Relaxed structures: F-43m YPtSb(110) on Pm-3m BaSnO3(110)

3 cells of YPtSb(110) on 4 of BaSnO3(110), with [1-1-2] along [001]; the film is strained by +2.6% and +2.6% in the plane and −1.9% along its normal. The learned potential PET-MAD placed the film on the substrate, for up to three pairs of terminations. DFT then relaxed up to 6 Å on each side of the interface, with the rest of the substrate held and the rest of the film rigid, and the same atoms of each slab alone.

The interface (28 Ba, 84 O, 30 Pt, 30 Sb, 28 Sn and 30 Y atoms), relaxed in r2SCAN+rVV10:
230
Lattice="8.2465 0 0 0 11.6624 0 0 0 56" pbc="T T F"
O 2.063 4.471 6.871
O 6.186 4.471 6.871
O 2.063 10.302 6.871
O 6.186 10.302 6.871
Ba 0.001 5.684 7.88
Ba 4.124 5.684 7.88
Ba 0.001 11.515 7.88
Ba 4.124 11.515 7.88
O 0.001 2.621 8.023
O 4.124 2.621 8.023
O 0.001 8.452 8.023
O 4.124 8.452 8.023
Sn 2.063 2.974 8.12
Sn 6.186 2.974 8.12
Sn 2.063 8.805 8.12
Sn 6.186 8.805 8.12
O 2.062 1.304 9.319
O 6.185 1.304 9.319
O 2.062 7.136 9.319
O 6.185 7.136 9.319
O 2.058 4.23 9.691
O 6.181 4.23 9.691
O 2.058 10.061 9.691
O 6.181 10.061 9.691
O -0.001 0.017 10.95
O 4.123 0.017 10.95
Ba 4.121 2.889 11.001
Ba 8.244 2.889 11.001
O -0.001 5.848 10.95
Sn 2.061 5.826 10.954
O 4.123 5.848 10.95
Sn 6.184 5.826 10.954
Ba 4.121 8.72 11.001
Ba 8.244 8.72 11.001
Sn 2.061 11.657 10.954
Sn 6.184 11.657 10.954
O 2.062 1.458 12.423
O 6.185 1.458 12.423
O 2.062 4.373 12.423
O 6.185 4.373 12.423
O 2.062 7.289 12.423
O 6.185 7.289 12.423
O 2.062 10.205 12.423
O 6.185 10.205 12.423
Ba 0 0 13.881
Ba 4.123 0 13.881
O 0 2.916 13.881
Sn 2.062 2.916 13.881
O 4.123 2.916 13.881
Sn 6.185 2.916 13.881
Ba 0 5.831 13.881
Ba 4.123 5.831 13.881
O 0 8.747 13.881
Sn 2.062 8.747 13.881
O 4.123 8.747 13.881
Sn 6.185 8.747 13.881
O 2.062 1.458 15.339
O 6.185 1.458 15.339
O 2.062 4.373 15.339
O 6.185 4.373 15.339
O 2.062 7.289 15.339
O 6.185 7.289 15.339
O 2.062 10.205 15.339
O 6.185 10.205 15.339
O 0 0 16.797
Sn 2.062 0 16.797
O 4.123 0 16.797
Sn 6.185 0 16.797
Ba 0 2.916 16.797
Ba 4.123 2.916 16.797
O 0 5.831 16.797
Sn 2.062 5.831 16.797
O 4.123 5.831 16.797
Sn 6.185 5.831 16.797
Ba 0 8.747 16.797
Ba 4.123 8.747 16.797
O 2.062 1.458 18.255
O 6.185 1.458 18.255
O 2.062 4.373 18.255
O 6.185 4.373 18.255
O 2.062 7.289 18.255
O 6.185 7.289 18.255
O 2.062 10.205 18.255
O 6.185 10.205 18.255
Ba 0 0 19.712
Ba 4.123 0 19.712
O 0 2.916 19.712
Sn 2.062 2.916 19.712
O 4.123 2.916 19.712
Sn 6.185 2.916 19.712
Ba 0 5.831 19.712
Ba 4.123 5.831 19.712
O 0 8.747 19.712
Sn 2.062 8.747 19.712
O 4.123 8.747 19.712
Sn 6.185 8.747 19.712
O 2.062 1.458 21.17
O 6.185 1.458 21.17
O 2.062 4.373 21.17
O 6.185 4.373 21.17
O 2.062 7.289 21.17
O 6.185 7.289 21.17
O 2.062 10.205 21.17
O 6.185 10.205 21.17
Ba 0.015 2.914 22.53
Sn 2.074 0 22.623
O 4.13 0.042 22.642
Ba 4.112 2.909 22.553
Sn 6.191 5.825 22.624
O 0.008 5.928 22.604
Sn 2.067 5.854 22.639
Ba 0.015 8.744 22.595
O 8.236 11.619 22.59
Sn 6.169 11.654 22.635
O 4.13 5.751 22.695
Ba 4.136 8.734 22.67
O 6.445 4.269 23.957
O 1.964 1.446 24.131
O 6.234 1.436 24.146
O 2.166 7.322 24.11
O 2.21 10.252 24.117
O 1.886 4.434 24.154
O 6.111 7.207 24.179
O 6.091 10.221 24.229
O 4.077 2.981 25.201
Ba 8.21 0.022 25.317
O 0.084 8.76 25.295
Ba 8.243 5.934 25.417
Sn 6.035 3.03 25.501
Sn 2.073 2.96 25.636
Ba 4.047 5.849 25.591
Sn 2.031 8.832 25.629
Ba 4.134 11.621 25.563
Sn 6.283 8.655 25.731
O 4.056 8.695 25.912
O 6.148 4.757 26.634
O 7.424 2.318 26.71
O 2.184 7.28 27.117
O 2.202 10.314 27.114
O 7.692 11.059 27.594
Pt 1.796 3.787 28.177
Y 3.784 8.482 28.29
Y 6.964 3.824 28.358
Y 1.243 0.109 28.552
Sb 4.098 2.279 28.594
Sb 1.111 6.307 28.665
Pt 6.756 7.425 28.68
Sb 6.586 10.099 28.922
Pt 4.132 11.207 28.997
Sb 5.363 6.227 30.695
Y 2.705 4.276 30.806
Pt 2.624 7.19 30.777
Sb 8.201 2.308 30.901
Pt 5.41 3.393 30.908
Y 8.168 8.182 30.928
Y 5.499 0.532 31.038
Sb 2.635 10.076 30.955
Pt 8.18 11.018 30.957
Y 1.301 0.409 33.172
Sb 4.017 2.33 33.172
Pt 1.272 3.303 33.171
Y 6.798 4.297 33.172
Sb 1.268 6.218 33.172
Pt 6.769 7.19 33.171
Y 4.05 8.184 33.172
Sb 6.766 10.105 33.172
Pt 4.021 11.078 33.171
Y 5.424 0.409 35.449
Sb 8.14 2.33 35.449
Pt 5.395 3.303 35.448
Y 2.675 4.297 35.449
Sb 5.391 6.218 35.449
Pt 2.646 7.19 35.448
Y 8.173 8.184 35.449
Sb 2.643 10.105 35.449
Pt 8.144 11.078 35.448
Y 1.301 0.409 37.725
Sb 4.017 2.33 37.726
Pt 1.272 3.303 37.725
Y 6.798 4.297 37.725
Sb 1.268 6.218 37.726
Pt 6.769 7.19 37.725
Y 4.05 8.184 37.725
Sb 6.766 10.105 37.726
Pt 4.021 11.078 37.725
Y 5.424 0.409 40.002
Sb 8.14 2.33 40.003
Pt 5.395 3.303 40.001
Y 2.675 4.297 40.002
Sb 5.391 6.218 40.003
Pt 2.646 7.19 40.001
Y 8.173 8.184 40.002
Sb 2.643 10.105 40.003
Pt 8.144 11.078 40.001
Y 1.301 0.409 42.279
Sb 4.017 2.33 42.279
Pt 1.272 3.303 42.278
Y 6.798 4.297 42.279
Sb 1.268 6.218 42.279
Pt 6.769 7.19 42.278
Y 4.05 8.184 42.279
Sb 6.766 10.105 42.279
Pt 4.021 11.078 42.278
Y 5.424 0.409 44.556
Sb 8.14 2.33 44.556
Pt 5.395 3.303 44.555
Y 2.675 4.297 44.556
Sb 5.391 6.218 44.556
Pt 2.646 7.19 44.555
Y 8.173 8.184 44.556
Sb 2.643 10.105 44.556
Pt 8.144 11.078 44.555
Y 1.328 0.428 46.825
Sb 4.001 2.318 46.815
Pt 1.301 3.325 46.846
Y 6.826 4.316 46.825
Sb 1.252 6.206 46.815
Pt 6.798 7.212 46.846
Y 4.077 8.203 46.825
Sb 6.75 10.093 46.815
Pt 4.05 11.1 46.846
Pt 5.409 3.318 48.883
Pt 2.66 7.205 48.883
Pt 8.158 11.093 48.883
Y 5.439 0.419 49.064
Y 2.691 4.306 49.064
Y 8.188 8.194 49.064
Sb 8.123 2.317 49.17
Sb 5.374 6.204 49.17
Sb 2.625 10.091 49.17

The strained slab of F-43m YPtSb(110) alone (30 Pt, 30 Sb and 30 Y atoms), relaxed in r2SCAN+rVV10:
90
Lattice="8.2465 0 0 0 11.6624 0 0 0 34.56" pbc="T T F"
Sb 4.054 2.337 6.955
Sb 1.305 6.225 6.955
Sb 6.803 10.112 6.955
Y 1.343 0.421 7.085
Y 6.84 4.308 7.085
Y 4.092 8.195 7.085
Pt 1.283 3.292 7.281
Pt 6.782 7.178 7.281
Pt 4.032 11.066 7.281
Y 5.477 0.43 9.3
Sb 8.149 2.319 9.324
Pt 5.484 3.354 9.328
Y 2.728 4.318 9.3
Sb 5.4 6.206 9.324
Pt 2.735 7.242 9.328
Y 8.226 8.205 9.3
Sb 2.651 10.094 9.324
Pt 8.233 11.129 9.328
Y 1.341 0.421 11.591
Sb 4.057 2.342 11.591
Pt 1.312 3.315 11.59
Y 6.838 4.308 11.591
Sb 1.308 6.229 11.591
Pt 6.809 7.202 11.59
Y 4.09 8.196 11.591
Sb 6.806 10.117 11.591
Pt 4.061 11.089 11.59
Y 5.464 0.421 13.868
Sb 8.18 2.342 13.868
Pt 5.435 3.315 13.867
Y 2.715 4.308 13.868
Sb 5.431 6.229 13.868
Pt 2.686 7.202 13.867
Y 8.213 8.196 13.868
Sb 2.683 10.117 13.868
Pt 8.184 11.089 13.867
Y 1.341 0.421 16.144
Sb 4.057 2.342 16.145
Pt 1.312 3.315 16.144
Y 6.838 4.308 16.144
Sb 1.308 6.229 16.145
Pt 6.809 7.202 16.144
Y 4.09 8.196 16.144
Sb 6.806 10.117 16.145
Pt 4.061 11.089 16.144
Y 5.464 0.421 18.421
Sb 8.18 2.342 18.422
Pt 5.435 3.315 18.42
Y 2.715 4.308 18.421
Sb 5.431 6.229 18.422
Pt 2.686 7.202 18.42
Y 8.213 8.196 18.421
Sb 2.683 10.117 18.422
Pt 8.184 11.089 18.42
Y 1.341 0.421 20.698
Sb 4.057 2.342 20.698
Pt 1.312 3.315 20.697
Y 6.838 4.308 20.698
Sb 1.308 6.229 20.698
Pt 6.809 7.202 20.697
Y 4.09 8.196 20.698
Sb 6.806 10.117 20.698
Pt 4.061 11.089 20.697
Y 5.464 0.421 22.975
Sb 8.18 2.342 22.975
Pt 5.435 3.315 22.974
Y 2.715 4.308 22.975
Sb 5.431 6.229 22.975
Pt 2.686 7.202 22.974
Y 8.213 8.196 22.975
Sb 2.683 10.117 22.975
Pt 8.184 11.089 22.974
Y 1.368 0.44 25.244
Sb 4.041 2.33 25.234
Y 6.866 4.327 25.244
Sb 1.292 6.217 25.234
Y 4.117 8.215 25.244
Sb 6.79 10.105 25.234
Pt 1.341 3.336 25.265
Pt 6.838 7.224 25.265
Pt 4.09 11.111 25.265
Pt 5.449 3.329 27.302
Pt 2.7 7.217 27.302
Pt 8.198 11.104 27.302
Y 5.479 0.43 27.483
Y 2.731 4.318 27.483
Y 8.228 8.205 27.483
Sb 8.163 2.328 27.589
Sb 5.414 6.216 27.589
Sb 2.665 10.103 27.589
